Relaxed structures from a DFT study of interstitial H in amorphous InGaZnO4 (cooled at 3 K/ps)

They can include metastable forms and reference structures, such as a clean host or a free molecule. Learned potentials proposed many of the starting structures, and made any amorphous part.

A periodic cell (24 Ga, 1 H, 24 In, 96 O and 24 Zn atoms, charge +1), relaxed in r2SCAN:
169
Lattice="12.899 0 0 0 12.899 0 0 0 12.899" pbc="T T T"
O 5.412 6.67 0.2
O 1.77 2.892 0.289
O 7.798 4.771 0.31
O 5.188 3.9 0.36
O 2.212 7.788 0.523
O 11.004 8.542 0.542
O 8.016 7.979 0.643
O 6.969 1.581 0.693
O 0.188 5.227 0.792
O 8.679 10.882 0.751
Ga 9.655 7.295 0.917
Zn 2.081 0.917 1.065
Ga 6.209 5.285 1.131
O 3.33 10.355 1.092
Ga 5.277 1.109 1.243
Zn 3.487 3.545 1.19
In 4.362 8.333 1.171
Zn 1.477 9.638 1.154
In 8.476 0.109 1.343
In 9.739 4.289 1.335
In 12.826 3.247 1.421
Zn 10.37 10.139 1.424
O 5.288 12.167 1.575
Ga 11.588 0.143 1.723
In 1.708 6.194 1.812
Zn 7.583 9.491 1.884
O 3.702 1.748 1.953
O 0.191 1.229 2.066
O 10.137 1.214 2.102
Ga 3.742 11.537 2.446
O 2.894 4.698 2.534
O 9.708 6.319 2.501
O 11.283 11.428 2.546
O 5.792 9.108 2.569
O 2.222 12.514 2.746
O 11.367 3.93 2.789
O 3.357 7.368 2.84
O 8.575 3.629 2.928
O 6.106 5.567 2.904
O 9.265 9.38 3.006
O 1.238 9.63 3.04
O 8.065 12.175 3.207
O 5.706 1.454 3.501
O 0.677 6.798 3.517
Ga 1.089 0.76 3.699
Zn 10.118 2.4 3.707
Zn 11.888 5.59 3.651
In 8.005 5.49 3.79
Zn 7.185 2.583 3.937
In 4.156 5.673 3.916
Zn 10.001 7.961 4.036
Ga 2.005 8.192 3.968
Zn 6.31 12.509 3.957
Ga 3.919 2.008 4.067
O 1.986 2.271 4.066
In 9.72 11.201 4.068
O 4.629 11.307 4.077
Ga 5.117 9.42 4.24
In 0.193 10.522 4.575
O 12.735 12.645 4.576
O 4.185 3.675 4.861
O 3.497 8.89 4.917
O 8.673 1.92 5.042
O 11.139 9.884 5.023
O 11.252 6.869 5.066
O 8.462 7.039 5.058
O 11.405 2.109 5.227
Zn 1.915 3.799 5.328
O 7.26 4.125 5.26
O 0.012 4.567 5.292
O 6.412 9.271 5.508
Zn 3.421 11.966 5.532
O 2.405 5.78 5.628
O 5.218 6.298 5.63
O 3.689 0.935 5.688
O 0.986 8.577 5.671
O 6.953 12.413 5.815
O 9.98 12.42 5.84
Ga 11.612 0.425 5.899
In 0.364 6.584 5.906
Zn 6.761 7.436 6.039
O 1.648 11.214 6.027
Zn 5.586 4.248 6.059
Ga 8.423 0.515 6.172
Ga 11.683 3.609 6.201
Zn 9.786 6.502 6.414
O 10.093 4.556 6.526
Zn 8.446 3.374 6.581
Zn 11.165 9.283 6.799
In 2.655 9.372 6.798
In 6.326 10.8 6.902
O 4.227 10.901 6.968
O 1.878 2.94 7.16
In 3.732 6.024 7.2
Ga 3.115 1.595 7.34
O 12.45 0.456 7.517
O 7.93 1.57 7.655
O 7.548 7.021 7.776
O 10.338 7.863 7.83
O 5.347 4.741 7.89
O 3.569 7.897 7.939
O 12.117 10.459 7.936
O 0.069 6.227 7.988
In 0.909 11.862 7.96
O 11.974 3.395 8.052
O 4.618 2.177 8.245
O 7.795 10.23 8.234
Zn 6.175 1.078 8.461
In 0.98 4.358 8.53
Zn 10.378 4.516 8.539
O 2.726 0.17 8.593
O 8.404 4.082 8.57
O 2.244 10.37 8.709
Ga 4.002 11.358 8.818
O 5.796 12.132 8.76
Zn 11.835 1.617 8.924
O 2.955 4.987 8.902
In 8.592 8.374 8.935
In 6.818 5.587 9.108
Zn 11.766 7.169 9.201
Ga 4.325 3.716 9.253
Ga 8.479 2.403 9.417
O 5.103 9.797 9.373
O 9.995 1.408 9.627
Ga 4.224 8.227 9.617
Ga 11.542 10.588 9.648
Ga 6.737 10.625 9.759
H 9.926 12.38 9.921
O 10.752 5.553 10.107
O 6.898 1.843 10.246
O 10.017 11.448 10.222
O 0.169 11.58 10.224
O 5.41 7.01 10.273
O 11.388 8.874 10.322
O 3.175 2.768 10.548
O 5.673 4.307 10.507
O 0.541 4.2 10.586
O 8.065 6.537 10.582
O 12.44 1.51 10.739
O 2.721 8.363 10.707
O 7.939 9.322 10.678
In 3.249 0.734 10.834
In 1.854 10.291 10.809
O 3.576 11.516 10.767
O 8.871 3.439 11.184
Ga 9.186 5.277 11.242
O 0.109 7.049 11.416
O 6.772 11.538 11.373
Ga 0.084 0.004 11.586
Zn 6.953 0.507 11.609
Ga 2.004 3.758 11.561
Zn 4.663 5.615 11.582
In 10.483 1.64 11.715
Ga 1.939 7.073 11.733
Zn 8.742 11.067 11.743
In 12.076 5.135 11.832
In 6.808 7.902 11.826
O 2.771 5.44 11.933
In 6.821 3.215 12.022
Ga 12.134 8.593 12.002
O 1.789 0.083 12.242
O 8.886 0.363 12.18
O 4.84 0.622 12.234
O 0.529 9.86 12.388
O 5.347 9.268 12.468
In 4.922 11.272 12.493
O 10.209 5.868 12.708
O 11.617 12.829 12.801
O 11.179 3.292 12.89

A periodic cell (24 Ga, 1 H, 24 In, 96 O and 24 Zn atoms, charge +1), relaxed in HSE06:
169
Lattice="12.899 0 0 0 12.899 0 0 0 12.899" pbc="T T T"
O 5.428 6.671 0.22
O 1.752 2.913 0.301
O 5.19 3.911 0.336
O 7.8 4.75 0.337
O 2.236 7.771 0.536
O 10.995 8.546 0.533
O 6.949 1.561 0.64
O 8.023 8.009 0.61
O 0.195 5.229 0.8
O 8.687 10.895 0.751
Ga 9.643 7.301 0.892
Zn 2.079 0.938 1.043
Ga 5.235 1.076 1.073
Ga 6.208 5.272 1.138
O 3.346 10.338 1.108
Zn 3.499 3.527 1.212
In 4.377 8.332 1.185
Zn 1.5 9.633 1.161
In 8.48 0.115 1.332
In 9.731 4.305 1.343
In 12.804 3.252 1.397
Zn 10.372 10.143 1.431
O 5.281 12.165 1.504
Ga 11.587 0.164 1.723
In 1.725 6.186 1.814
O 3.737 1.717 1.875
Zn 7.593 9.495 1.881
O 10.13 1.221 2.098
O 0.188 1.253 2.073
Ga 3.762 11.561 2.421
O 2.93 4.718 2.53
O 9.66 6.339 2.482
O 11.268 11.455 2.54
O 5.799 9.113 2.573
O 2.226 12.512 2.714
O 11.365 3.948 2.77
O 8.58 3.641 2.939
O 6.103 5.548 2.911
O 3.368 7.375 2.857
O 9.27 9.399 3.019
O 1.2 9.614 3.044
O 8.073 12.197 3.195
O 0.707 6.781 3.516
O 5.686 1.477 3.618
Ga 1.119 0.76 3.675
Zn 10.113 2.405 3.708
Zn 11.938 5.573 3.658
In 7.993 5.489 3.789
In 4.157 5.681 3.926
Zn 7.185 2.603 3.965
Zn 9.979 7.928 3.999
Ga 2.006 8.198 3.966
Zn 6.326 12.543 3.971
O 2.045 2.247 4.072
In 9.728 11.22 4.057
O 4.639 11.334 4.056
Ga 3.954 2.005 4.173
Ga 5.114 9.445 4.231
In 0.204 10.527 4.582
O 12.773 12.654 4.571
O 4.167 3.698 4.912
O 3.487 8.939 4.899
O 11.273 6.876 5.041
O 11.156 9.932 5.031
O 8.677 1.935 5.062
O 8.462 7.023 5.06
O 11.408 2.118 5.232
O 7.268 4.148 5.277
O 0.023 4.564 5.299
Zn 1.934 3.791 5.351
O 6.393 9.281 5.51
Zn 3.426 11.949 5.536
O 5.199 6.309 5.636
O 2.399 5.784 5.657
O 1.003 8.559 5.676
O 3.674 0.918 5.753
O 6.988 12.395 5.821
O 9.993 12.442 5.816
Ga 11.634 0.43 5.879
In 0.377 6.58 5.91
Zn 6.755 7.445 6.036
O 1.646 11.199 6.035
Zn 5.597 4.286 6.069
Ga 8.436 0.523 6.18
Ga 11.695 3.609 6.211
Zn 9.825 6.503 6.382
O 10.115 4.563 6.54
Zn 8.459 3.385 6.586
Zn 11.141 9.317 6.8
In 2.662 9.36 6.794
In 6.32 10.808 6.894
O 4.228 10.888 6.976
O 1.865 2.936 7.186
In 3.723 6.021 7.214
Ga 3.095 1.593 7.384
O 12.456 0.438 7.504
O 7.928 1.563 7.662
O 7.484 7.033 7.799
O 10.309 7.881 7.82
O 5.33 4.748 7.905
O 3.566 7.892 7.941
O 0.052 6.217 7.98
O 12.108 10.462 7.954
In 0.9 11.843 7.952
O 11.981 3.389 8.056
O 7.774 10.231 8.223
O 4.599 2.167 8.283
Zn 6.17 1.076 8.477
In 0.971 4.364 8.546
O 2.704 0.161 8.619
O 8.407 4.085 8.571
Zn 10.387 4.503 8.55
O 2.233 10.363 8.698
Ga 3.994 11.335 8.823
O 5.778 12.121 8.76
Zn 11.83 1.602 8.911
O 2.942 4.977 8.898
In 8.555 8.377 8.902
In 6.802 5.582 9.12
Zn 11.745 7.174 9.187
Ga 4.311 3.716 9.269
Ga 8.478 2.408 9.412
O 5.088 9.787 9.387
O 9.993 1.423 9.631
Ga 4.215 8.213 9.622
Ga 6.723 10.613 9.747
Ga 11.546 10.58 9.664
H 9.923 12.356 9.941
O 10.757 5.558 10.113
O 6.911 1.848 10.25
O 10.014 11.426 10.228
O 0.167 11.569 10.235
O 5.395 7.004 10.29
O 11.421 8.868 10.328
O 5.669 4.301 10.507
O 3.159 2.762 10.56
O 0.535 4.207 10.598
O 8.045 6.511 10.592
O 7.921 9.298 10.65
O 12.427 1.498 10.728
O 2.704 8.351 10.695
In 3.224 0.723 10.794
In 1.841 10.269 10.791
O 3.547 11.491 10.767
O 8.863 3.45 11.181
Ga 9.195 5.277 11.232
O 6.78 11.521 11.359
O 0.118 7.043 11.451
Ga 0.086 0.007 11.58
Zn 6.997 0.49 11.579
Ga 1.998 3.76 11.569
Zn 4.67 5.599 11.613
In 10.491 1.644 11.708
Ga 1.945 7.071 11.747
Zn 8.728 11.033 11.744
In 12.08 5.147 11.844
In 6.797 7.894 11.818
O 2.769 5.438 11.927
In 6.832 3.227 12.014
Ga 12.147 8.588 12.012
O 4.84 0.586 12.136
O 1.788 0.112 12.217
O 8.911 0.368 12.186
O 0.55 9.842 12.387
O 5.343 9.253 12.468
In 4.915 11.243 12.451
O 10.203 5.865 12.706
O 11.636 12.854 12.807
O 11.164 3.302 12.885

A periodic cell (24 Ga, 24 In, 96 O and 24 Zn atoms), relaxed in r2SCAN:
168
Lattice="12.899 0 0 0 12.899 0 0 0 12.899" pbc="T T T"
O 11.238 3.416 0.021
O 5.206 3.828 0.228
O 7.848 4.629 0.231
O 5.438 6.624 0.211
O 1.781 2.882 0.291
O 2.256 7.797 0.521
O 8.056 8.149 0.523
O 11.003 8.602 0.524
O 0.23 5.266 0.791
O 8.67 10.977 0.75
Ga 9.635 7.374 0.894
Ga 6.251 5.147 1.042
Zn 2.078 0.902 1.059
O 6.912 1.707 1.097
Ga 5.217 1.087 1.234
Zn 3.542 3.512 1.159
In 4.386 8.377 1.155
Zn 1.474 9.632 1.196
O 3.311 10.299 1.151
In 8.421 0.195 1.33
In 12.877 3.291 1.444
In 9.764 4.356 1.358
Zn 10.374 10.198 1.408
O 5.305 12.145 1.57
Ga 11.567 0.188 1.725
In 1.765 6.208 1.799
Zn 7.568 9.561 1.897
O 3.683 1.743 2.007
O 0.191 1.252 2.065
O 10.121 1.211 2.176
Ga 3.747 11.523 2.425
O 2.936 4.686 2.484
O 9.62 6.375 2.458
O 11.291 11.456 2.535
O 5.809 9.089 2.593
O 2.214 12.5 2.734
O 11.4 3.969 2.797
O 6.112 5.46 2.823
O 8.614 3.672 2.945
O 3.386 7.378 2.852
O 9.275 9.398 2.97
O 1.177 9.588 3.073
O 8.029 12.145 3.172
O 0.726 6.764 3.52
Ga 1.088 0.753 3.69
O 5.652 1.448 3.684
Zn 10.118 2.429 3.72
Zn 11.978 5.574 3.679
In 7.976 5.52 3.774
Zn 7.174 2.592 3.85
In 4.184 5.653 3.87
Zn 10.005 7.979 4.013
Ga 2.004 8.172 3.988
In 9.705 11.237 4.041
Zn 6.295 12.514 3.963
Ga 3.882 1.996 4.123
O 1.952 2.276 4.086
O 4.599 11.306 4.084
Ga 5.084 9.42 4.242
In 0.162 10.5 4.607
O 12.735 12.635 4.566
O 4.114 3.687 4.892
O 3.466 8.904 4.937
O 8.646 1.927 5.002
O 11.271 6.874 5.014
O 11.087 9.894 5.043
O 8.46 7.06 5.053
O 11.398 2.122 5.236
O 7.237 4.14 5.217
O 0.023 4.568 5.335
Zn 1.931 3.802 5.374
O 6.376 9.262 5.511
Zn 3.36 11.939 5.541
O 5.206 6.288 5.589
O 3.593 0.908 5.731
O 2.378 5.801 5.658
O 0.96 8.569 5.698
O 6.99 12.366 5.798
O 9.979 12.445 5.816
Ga 11.617 0.429 5.883
Zn 5.575 4.229 6.031
In 0.354 6.59 5.952
Zn 6.737 7.429 6.023
Ga 8.411 0.533 6.148
O 1.579 11.19 6.09
Ga 11.687 3.603 6.228
Zn 9.828 6.506 6.355
Zn 8.446 3.393 6.512
O 10.106 4.572 6.503
In 2.618 9.363 6.832
Zn 11.034 9.407 6.86
In 6.294 10.798 6.892
O 4.181 10.882 6.977
O 1.863 2.936 7.203
In 3.731 6.014 7.196
Ga 3.068 1.558 7.395
O 12.475 0.49 7.487
O 7.924 1.6 7.612
O 7.414 6.989 7.782
O 10.289 7.866 7.794
O 5.305 4.699 7.854
O 0.018 6.228 8.017
O 3.546 7.883 7.951
O 11.895 10.587 8.039
In 0.813 11.822 8.037
O 11.937 3.4 8.084
O 7.79 10.194 8.203
O 4.594 2.108 8.3
Zn 6.194 1.064 8.545
O 8.399 4.138 8.476
Zn 10.378 4.6 8.535
O 2.671 0.141 8.634
In 0.96 4.359 8.561
O 5.781 12.097 8.701
O 2.197 10.364 8.76
Ga 3.971 11.357 8.824
Zn 11.784 1.581 8.898
O 2.941 4.984 8.906
In 8.524 8.303 8.883
In 6.767 5.518 9.12
Ga 4.302 3.684 9.249
Zn 11.729 7.229 9.209
Ga 8.505 2.499 9.336
O 5.086 9.779 9.383
O 9.954 1.39 9.634
Ga 4.209 8.202 9.629
Ga 6.731 10.613 9.717
Ga 11.304 10.703 9.772
O 10.73 5.629 10.113
O 7.136 1.598 10.232
O 5.329 6.922 10.293
O 11.372 8.898 10.328
O 0.083 11.58 10.261
O 3.098 2.768 10.526
O 5.726 4.14 10.454
O 9.819 11.403 10.525
O 0.511 4.249 10.613
O 8.011 6.504 10.567
O 7.807 9.186 10.617
Zn 8.483 0.036 10.674
O 12.48 1.556 10.695
O 2.735 8.407 10.738
O 3.631 11.545 10.774
In 3.227 0.749 10.862
In 1.868 10.352 10.876
O 8.965 3.477 11.06
O 7.002 11.642 11.236
Ga 9.141 5.29 11.274
O 0.147 7.102 11.436
Ga 0.04 0.028 11.578
Ga 1.974 3.775 11.572
Zn 4.723 5.392 11.617
In 10.593 1.841 11.695
Ga 1.985 7.079 11.735
In 12.068 5.234 11.847
In 6.712 7.815 11.812
Zn 8.665 10.478 11.827
O 2.794 5.431 11.933
Ga 12.151 8.645 11.987
In 7.034 2.741 12.087
O 1.748 0.053 12.237
O 4.757 0.686 12.306
O 8.819 1.009 12.343
O 0.536 9.898 12.43
In 5.171 11.429 12.385
O 5.442 9.373 12.504
O 10.187 5.936 12.706
O 11.577 0.058 12.796

A periodic cell (24 Ga, 24 In, 96 O and 24 Zn atoms), relaxed in HSE06:
168
Lattice="12.899 0 0 0 12.899 0 0 0 12.899" pbc="T T T"
O 11.231 3.425 0.015
O 5.226 3.826 0.222
O 5.458 6.625 0.217
O 1.777 2.898 0.292
O 7.859 4.609 0.262
O 2.28 7.774 0.528
O 8.067 8.175 0.49
O 10.997 8.607 0.515
O 8.674 10.987 0.742
O 0.245 5.261 0.791
Ga 9.63 7.377 0.87
Ga 6.258 5.142 1.044
Zn 2.081 0.92 1.053
O 6.904 1.669 1.062
Ga 5.206 1.065 1.16
Zn 3.554 3.503 1.158
In 4.399 8.373 1.171
Zn 1.485 9.617 1.205
O 3.315 10.262 1.204
In 8.432 0.192 1.328
In 12.865 3.294 1.422
In 9.766 4.368 1.367
Zn 10.369 10.203 1.412
O 5.286 12.135 1.522
Ga 11.568 0.204 1.725
In 1.775 6.202 1.802
Zn 7.579 9.561 1.894
O 3.711 1.733 1.978
O 0.188 1.27 2.07
O 10.119 1.214 2.177
O 9.589 6.392 2.44
Ga 3.756 11.531 2.419
O 2.976 4.709 2.463
O 11.277 11.478 2.53
O 5.82 9.083 2.6
O 2.224 12.507 2.722
O 11.405 3.984 2.776
O 6.12 5.458 2.822
O 3.392 7.38 2.867
O 8.627 3.683 2.958
O 9.28 9.414 2.983
O 1.135 9.571 3.08
O 8.045 12.159 3.171
O 0.75 6.751 3.518
Ga 1.102 0.757 3.676
O 5.657 1.461 3.725
Zn 10.114 2.427 3.725
Zn 12.009 5.566 3.685
In 7.968 5.512 3.775
Zn 7.178 2.604 3.883
In 4.196 5.655 3.861
Zn 9.98 7.947 3.98
Ga 2.002 8.177 3.985
In 9.717 11.25 4.037
Zn 6.314 12.534 3.974
Ga 3.897 1.998 4.146
O 1.978 2.268 4.083
O 4.614 11.322 4.074
Ga 5.084 9.434 4.237
In 0.17 10.502 4.618
O 12.761 12.642 4.568
O 4.113 3.698 4.891
O 3.455 8.945 4.919
O 8.649 1.94 5.03
O 11.281 6.883 5
O 8.455 7.041 5.05
O 11.104 9.939 5.058
O 11.398 2.129 5.244
O 7.237 4.153 5.233
O 0.018 4.57 5.34
Zn 1.935 3.793 5.388
O 6.354 9.265 5.522
Zn 3.366 11.934 5.543
O 5.185 6.294 5.584
O 3.58 0.905 5.744
O 2.363 5.79 5.691
O 0.978 8.552 5.703
O 7.014 12.356 5.805
O 9.986 12.464 5.802
Ga 11.631 0.434 5.872
Zn 5.569 4.249 6.031
In 0.361 6.586 5.959
Zn 6.727 7.428 6.021
O 1.577 11.179 6.094
Ga 8.418 0.538 6.163
Ga 11.687 3.609 6.235
Zn 9.849 6.513 6.337
Zn 8.447 3.403 6.527
O 10.114 4.581 6.522
In 2.626 9.358 6.823
Zn 11.016 9.436 6.867
In 6.284 10.808 6.885
O 4.18 10.878 6.982
O 1.853 2.928 7.217
In 3.722 6.015 7.202
Ga 3.063 1.556 7.406
O 12.469 0.469 7.486
O 7.922 1.588 7.63
O 7.378 6.989 7.794
O 10.262 7.885 7.793
O 5.291 4.715 7.855
O 3.545 7.883 7.945
O 0.002 6.22 8.01
In 0.806 11.809 8.03
O 11.942 3.395 8.083
O 11.894 10.589 8.057
O 7.765 10.192 8.193
O 4.588 2.113 8.3
O 8.399 4.132 8.49
Zn 10.383 4.584 8.547
O 2.667 0.135 8.639
Zn 6.185 1.064 8.571
In 0.953 4.362 8.566
O 2.186 10.361 8.746
O 5.766 12.093 8.702
Ga 3.959 11.352 8.826
Zn 11.781 1.574 8.893
O 2.928 4.974 8.893
In 8.489 8.309 8.854
In 6.755 5.514 9.127
Ga 4.29 3.686 9.248
Zn 11.712 7.233 9.201
Ga 8.497 2.494 9.347
O 5.068 9.781 9.393
O 9.952 1.404 9.645
Ga 4.199 8.2 9.626
Ga 6.716 10.608 9.706
Ga 11.313 10.697 9.789
O 10.735 5.628 10.12
O 7.138 1.605 10.255
O 5.324 6.935 10.3
O 11.404 8.897 10.335
O 0.087 11.574 10.274
O 5.708 4.151 10.439
O 3.087 2.756 10.522
O 9.82 11.386 10.528
O 0.508 4.252 10.616
O 7.992 6.483 10.578
O 7.791 9.171 10.593
Zn 8.491 0.032 10.695
O 12.468 1.546 10.691
O 2.715 8.392 10.72
In 3.208 0.739 10.847
O 3.599 11.529 10.774
In 1.856 10.327 10.852
O 8.958 3.484 11.068
O 6.998 11.626 11.222
Ga 9.153 5.294 11.263
O 0.152 7.092 11.466
Ga 0.044 0.03 11.577
Ga 1.975 3.773 11.565
Zn 4.729 5.395 11.623
In 10.603 1.845 11.694
Ga 1.99 7.072 11.743
In 6.702 7.818 11.805
Zn 8.652 10.46 11.818
In 12.076 5.236 11.854
O 2.797 5.426 11.913
Ga 12.164 8.638 11.996
In 7.07 2.748 12.103
O 1.745 0.083 12.23
O 4.747 0.653 12.256
O 8.846 1.011 12.351
O 0.56 9.877 12.426
In 5.165 11.413 12.352
O 5.428 9.367 12.506
O 10.187 5.932 12.704
O 11.594 0.075 12.801

A periodic cell (24 Ga, 1 H, 24 In, 96 O and 24 Zn atoms, charge +1), relaxed in r2SCAN:
169
Lattice="12.899 0 0 0 12.899 0 0 0 12.899" pbc="T T T"
O 11.166 3.403 0.005
O 11.75 12.271 0.146
O 5.378 6.637 0.213
O 1.748 2.885 0.333
O 5.174 3.84 0.392
O 7.757 4.782 0.359
O 7 1.471 0.541
O 2.241 7.804 0.517
O 8.04 8.167 0.512
O 11.003 8.598 0.544
O 0.182 5.241 0.827
O 8.741 10.939 0.795
Ga 9.617 7.388 0.9
Zn 2.085 0.897 1.042
Ga 5.262 1.063 1.066
Zn 1.479 9.665 1.138
O 3.332 10.373 1.088
Ga 6.159 5.247 1.161
In 4.357 8.359 1.168
In 8.595 0.144 1.283
Zn 3.472 3.491 1.25
In 12.807 3.257 1.444
In 9.708 4.394 1.35
Zn 10.495 10.24 1.433
O 5.323 12.156 1.535
Ga 11.664 0.074 1.815
In 1.743 6.2 1.79
O 3.755 1.685 1.925
Zn 7.603 9.546 1.922
O 0.214 1.248 2.078
O 10.227 1.193 2.124
Ga 3.77 11.573 2.419
O 2.915 4.71 2.541
O 9.601 6.371 2.453
O 5.807 9.131 2.551
O 11.339 11.397 2.749
O 2.219 12.499 2.73
O 11.345 3.968 2.786
O 3.364 7.389 2.836
O 8.588 3.635 2.939
O 6.087 5.595 2.921
O 9.279 9.382 2.996
O 1.187 9.632 3.012
O 8.097 12.232 3.165
O 0.708 6.797 3.496
O 5.74 1.48 3.583
Zn 11.98 5.574 3.644
Ga 1.141 0.776 3.7
Zn 10.134 2.425 3.705
In 7.994 5.533 3.778
In 4.142 5.702 3.935
Ga 1.992 8.221 3.941
Zn 6.34 12.533 3.924
Zn 7.211 2.608 3.97
Ga 3.979 1.999 4.109
O 2.056 2.273 4.061
Zn 10.024 7.994 4.078
In 9.663 11.192 4.11
O 4.641 11.347 4.061
Ga 5.117 9.46 4.215
In 0.111 10.544 4.514
O 12.786 12.687 4.596
O 4.2 3.688 4.869
O 3.49 8.94 4.875
O 11.278 6.83 5.032
O 8.703 1.968 5.106
O 8.502 7.029 5.108
O 11.083 9.841 5.068
O 11.438 2.136 5.21
Zn 1.988 3.803 5.337
O 7.285 4.176 5.253
O 0.076 4.568 5.256
O 6.428 9.3 5.465
Zn 3.381 11.947 5.514
O 2.43 5.801 5.631
O 5.22 6.305 5.635
O 0.979 8.573 5.638
O 3.708 0.91 5.716
O 7.021 12.371 5.778
O 10.002 12.444 5.843
Ga 11.628 0.456 5.886
In 0.391 6.587 5.903
Zn 5.611 4.273 6.044
Zn 6.753 7.46 5.999
O 1.603 11.187 6.012
Ga 8.438 0.526 6.19
Ga 11.78 3.608 6.207
Zn 9.873 6.42 6.396
Zn 8.5 3.447 6.55
O 10.193 4.509 6.643
In 2.64 9.361 6.761
Zn 11.091 9.307 6.858
In 6.324 10.803 6.887
O 4.218 10.897 6.953
O 2.019 3.013 7.187
In 3.737 6.015 7.214
Ga 3.125 1.568 7.358
O 12.475 0.461 7.505
O 7.909 1.492 7.707
O 7.312 7.104 7.806
O 10.283 7.819 7.813
O 5.281 4.673 7.878
O 3.577 7.904 7.902
O 12.204 3.371 8.008
O 0.107 6.265 7.989
O 11.961 10.515 8.007
In 0.849 11.802 7.951
O 7.807 10.254 8.234
O 4.591 2.1 8.357
Zn 6.157 1.035 8.507
O 8.253 4.164 8.472
O 2.674 0.139 8.583
In 1.044 4.416 8.572
Zn 10.461 4.216 8.663
O 2.205 10.334 8.675
Ga 3.968 11.329 8.8
O 5.773 12.098 8.764
Zn 11.996 1.619 8.934
In 8.525 8.339 8.873
O 2.975 5.061 8.995
In 6.734 5.583 9.09
Zn 11.717 7.126 9.161
Ga 8.354 2.515 9.303
Ga 4.274 3.689 9.273
O 10.166 2.25 9.396
O 5.087 9.78 9.367
Ga 4.207 8.209 9.589
Ga 6.713 10.633 9.74
Ga 11.477 10.568 9.754
O 10.759 5.507 10.092
O 0.138 11.534 10.242
O 6.949 1.802 10.277
O 5.333 6.956 10.283
O 11.369 8.798 10.309
O 5.632 4.268 10.519
O 8.017 6.545 10.536
O 3.098 2.762 10.55
O 0.483 4.128 10.62
O 7.817 9.226 10.623
O 10.007 11.266 10.629
O 2.703 8.334 10.665
O 3.535 11.49 10.733
In 3.162 0.712 10.788
O 12.237 1.296 10.819
In 1.834 10.253 10.774
H 10.045 12.143 11.072
O 8.776 3.549 11.188
Ga 9.192 5.358 11.199
O 0.124 7.043 11.439
O 6.827 11.505 11.392
Zn 7.283 0.418 11.54
In 10.403 2.021 11.536
Ga 1.963 3.743 11.605
Zn 4.608 5.564 11.594
Ga 1.95 7.08 11.739
Ga 12.873 12.738 11.717
In 6.712 7.82 11.809
In 12.076 5.189 11.861
Zn 8.598 10.487 11.878
In 6.795 3.208 12.027
O 2.727 5.421 11.986
Ga 12.125 8.581 11.995
O 9.167 0.499 12.114
O 1.721 0.104 12.219
O 4.737 0.581 12.181
O 5.311 9.261 12.431
O 0.553 9.807 12.36
In 4.91 11.279 12.441
O 10.175 5.961 12.681
